Relaxed structures: Fm-3m Co(100) on I4/mcm W5Si3(100)

8 cells of Co(100) on 1 of W5Si3(100), with [011] along [001]; the film is strained by −0.6% and −3.1% in the plane and +2.0% along its normal. The learned potential PET-MAD placed the film on the substrate, for up to three pairs of terminations. DFT then relaxed up to 6 Å on each side of the interface, with the rest of the substrate held and the rest of the film rigid, and the same atoms of each slab alone.

The interface (Co56Si18W30), relaxed in r2SCAN+rVV10:
104
Lattice="4.9253 0 0 0 9.5955 0 0 0 40.32" pbc="T T F"
W 0.003 4.175 6.824
W 2.465 5.421 6.822
Si 2.465 2.991 7.468
Si 0.006 6.6 7.465
W 0.003 2.219 8.492
W 2.463 7.379 8.493
Si 1.23 0.002 8.844
Si 3.694 0.003 8.845
W 1.234 4.798 9.209
W 3.696 4.795 9.209
W 2.462 2.121 9.858
W 0.001 7.479 9.853
Si 0.002 3.16 10.802
Si 2.467 6.436 10.802
W 4.923 0.663 11.209
W 2.464 8.934 11.206
W 2.463 4.06 11.803
W 0.002 5.538 11.799
Si 2.463 1.61 12.319
Si 0 7.986 12.319
W 0 2.653 13.204
W 2.463 6.943 13.204
W 1.231 0 13.929
W 3.694 0 13.929
Si 1.231 4.798 13.929
Si 3.694 4.798 13.929
W 2.463 2.653 14.654
W 0 6.943 14.654
Si 0.001 1.608 15.53
Si 2.464 7.989 15.53
W 0.003 4.06 16.056
W 2.465 5.538 16.056
W 2.466 0.671 16.627
W 0.003 8.928 16.626
Si 2.467 3.151 17.098
Si 0.004 6.448 17.098
W 0.005 2.13 17.988
W 2.467 7.47 17.988
W 1.237 4.8 18.65
W 3.7 4.801 18.65
Si 1.237 0.004 18.987
Si 3.699 0.003 18.986
W 2.469 2.126 19.431
W 0.006 7.477 19.43
Si 0.009 2.922 20.407
Si 2.471 6.682 20.407
W 2.472 4.14 21.006
W 0.009 5.465 21.006
Co 3.698 7.219 22.45
Co 1.241 0.006 22.52
Co 3.704 0.006 22.52
Co 1.236 2.388 22.451
Co 3.715 2.388 22.451
Co 1.252 7.218 22.451
Co 1.243 4.803 23.012
Co 3.705 4.803 23.012
Co 0.012 1.196 24.312
Co 2.475 1.198 24.283
Co 0.012 8.409 24.282
Co 2.475 8.412 24.312
Co 0.012 3.5 24.454
Co 2.475 3.495 24.46
Co 0.012 6.112 24.459
Co 2.475 6.107 24.453
Co 1.244 0.006 26.133
Co 3.706 0.006 26.133
Co 1.244 2.369 26.212
Co 3.706 2.369 26.212
Co 1.244 4.804 26.171
Co 3.707 4.804 26.171
Co 1.243 7.239 26.212
Co 3.707 7.239 26.212
Co 0.012 1.206 27.964
Co 2.475 1.206 27.964
Co 0.012 3.604 27.964
Co 2.475 3.604 27.964
Co 0.012 6.003 27.964
Co 2.475 6.003 27.964
Co 0.012 8.402 27.964
Co 2.475 8.402 27.964
Co 1.244 0.006 29.75
Co 3.706 0.006 29.75
Co 1.244 2.405 29.75
Co 3.706 2.405 29.75
Co 1.244 4.804 29.75
Co 3.706 4.804 29.75
Co 1.244 7.203 29.75
Co 3.706 7.203 29.75
Co 0.012 1.206 31.537
Co 2.475 1.206 31.537
Co 0.012 3.604 31.537
Co 2.475 3.604 31.537
Co 0.012 6.003 31.537
Co 2.475 6.003 31.537
Co 0.012 8.402 31.537
Co 2.475 8.402 31.537
Co 1.244 0.006 33.324
Co 3.706 0.006 33.324
Co 1.244 2.405 33.324
Co 3.706 2.405 33.324
Co 1.244 4.804 33.324
Co 3.706 4.804 33.324
Co 1.244 7.203 33.324
Co 3.706 7.203 33.324

The strained slab of Fm-3m Co(100) alone (Co56), relaxed in r2SCAN+rVV10:
56
Lattice="4.9253 0 0 0 9.5955 0 0 0 24" pbc="T T F"
Co 1.226 0.002 6.684
Co 3.689 0.002 6.684
Co 1.226 2.4 6.684
Co 3.689 2.4 6.684
Co 1.226 4.799 6.684
Co 3.689 4.799 6.684
Co 1.226 7.198 6.684
Co 3.689 7.198 6.684
Co 2.458 1.201 8.421
Co 4.92 1.201 8.421
Co 2.458 3.6 8.421
Co 4.92 3.6 8.421
Co 2.458 5.999 8.421
Co 4.92 5.999 8.421
Co 2.458 8.398 8.421
Co 4.92 8.398 8.421
Co 1.226 0.002 10.22
Co 3.689 0.002 10.22
Co 1.226 2.4 10.22
Co 3.689 2.4 10.22
Co 1.226 4.799 10.22
Co 3.689 4.799 10.22
Co 1.226 7.198 10.22
Co 3.689 7.198 10.22
Co 2.458 1.201 12
Co 4.92 1.201 12
Co 2.458 3.6 12
Co 4.92 3.6 12
Co 2.458 5.999 12
Co 4.92 5.999 12
Co 2.458 8.398 12
Co 4.92 8.398 12
Co 1.226 0.002 13.787
Co 3.689 0.002 13.787
Co 1.226 2.4 13.787
Co 3.689 2.4 13.787
Co 1.226 4.799 13.787
Co 3.689 4.799 13.787
Co 1.226 7.198 13.787
Co 3.689 7.198 13.787
Co 2.458 1.201 15.573
Co 4.92 1.201 15.573
Co 2.458 3.6 15.573
Co 4.92 3.6 15.573
Co 2.458 5.999 15.573
Co 4.92 5.999 15.573
Co 2.458 8.398 15.573
Co 4.92 8.398 15.573
Co 1.226 0.002 17.36
Co 3.689 0.002 17.36
Co 1.226 2.4 17.36
Co 3.689 2.4 17.36
Co 1.226 4.799 17.36
Co 3.689 4.799 17.36
Co 1.226 7.198 17.36
Co 3.689 7.198 17.36
